Relaxed structures: P-3m1 BaMg2As2(0001) on P63/m PrBr3(10-10)

2 cells of BaMg2As2(0001) on 1 of PrBr3(10-10), with [11-20] along [0001]; the film is strained by +2.5% and −0.6% in the plane and −0.4% along its normal. The learned potential PET-MAD placed the film on the substrate, for up to three pairs of terminations. DFT then relaxed up to 6 Å on each side of the interface, with the rest of the substrate held and the rest of the film rigid, and the same atoms of each slab alone.

The interface (12 As, 6 Ba, 18 Br, 12 Mg and 6 Pr atoms), relaxed in r2SCAN+rVV10:
54
Lattice="4.4416 0 0 0 7.9343 0 0 0 56" pbc="T T F"
Br 1.114 4.937 6.842
Br 1.115 1.821 8.334
Pr 3.337 3.993 8.646
Br 3.334 7.062 8.965
Br 1.113 4.796 10.627
Pr 1.11 7.913 10.928
Br 3.33 2.075 11.166
Br 3.331 6.673 12.661
Br 1.11 1.261 13.843
Br 1.11 5.832 15.3
Pr 3.331 0 15.543
Br 3.331 3.126 15.892
Br 1.11 0.841 17.484
Pr 1.11 3.967 17.833
Br 3.331 6.069 18.076
Br 3.331 2.706 19.533
Br 1.11 5.228 20.715
Br 1.115 1.867 22.347
Pr 3.335 3.999 22.393
Br 3.336 7.103 22.816
Br 1.116 4.71 24.316
Pr 1.119 7.827 24.914
Br 3.34 2.006 25.332
Br 3.338 6.398 26.248
Mg 3.361 1.709 28.112
Mg 1.154 5.5 28.268
As 1.138 0.304 28.563
As 3.373 4.216 29.043
Ba 1.15 2.878 31
Ba 3.371 6.905 30.95
As 3.371 1.573 33.084
As 1.15 5.54 33.084
Mg 1.15 0.24 33.882
Mg 3.371 4.207 33.882
Mg 3.371 1.585 35.774
Mg 1.15 5.552 35.774
As 1.15 0.251 36.572
As 3.371 4.218 36.572
Ba 1.15 2.896 38.675
Ba 3.371 6.863 38.675
As 3.371 1.573 40.779
As 1.15 5.54 40.779
Mg 1.15 0.24 41.576
Mg 3.371 4.207 41.576
Mg 3.371 1.585 43.468
Mg 1.15 5.552 43.468
As 1.15 0.251 44.266
As 3.371 4.218 44.266
Ba 1.148 2.886 46.354
Ba 3.369 6.853 46.354
As 3.367 1.571 48.535
As 1.146 5.538 48.535
Mg 1.145 0.233 49.099
Mg 3.366 4.2 49.099

The strained slab of P-3m1 BaMg2As2(0001) alone (12 As, 6 Ba and 12 Mg atoms), relaxed in r2SCAN+rVV10:
30
Lattice="4.4416 0 0 0 7.9343 0 0 0 34.56" pbc="T T F"
Mg 3.384 1.585 6.857
Mg 1.163 5.553 6.856
As 1.164 0.245 7.423
As 3.384 4.215 7.424
Ba 1.166 2.901 9.602
Ba 3.386 6.865 9.601
As 3.389 1.566 11.689
As 1.168 5.534 11.689
Mg 1.168 0.233 12.487
Mg 3.389 4.201 12.487
Mg 3.389 1.578 14.378
Mg 1.168 5.546 14.378
As 1.168 0.245 15.177
As 3.389 4.212 15.177
Ba 1.168 2.89 17.28
Ba 3.389 6.857 17.28
As 3.389 1.566 19.383
As 1.168 5.534 19.383
Mg 1.168 0.233 20.181
Mg 3.389 4.201 20.181
Mg 3.389 1.578 22.073
Mg 1.168 5.546 22.073
As 1.168 0.245 22.871
As 3.389 4.212 22.871
Ba 1.167 2.88 24.959
Ba 3.387 6.847 24.959
As 3.385 1.565 27.14
As 1.164 5.532 27.14
Mg 1.163 0.227 27.704
Mg 3.384 4.194 27.704
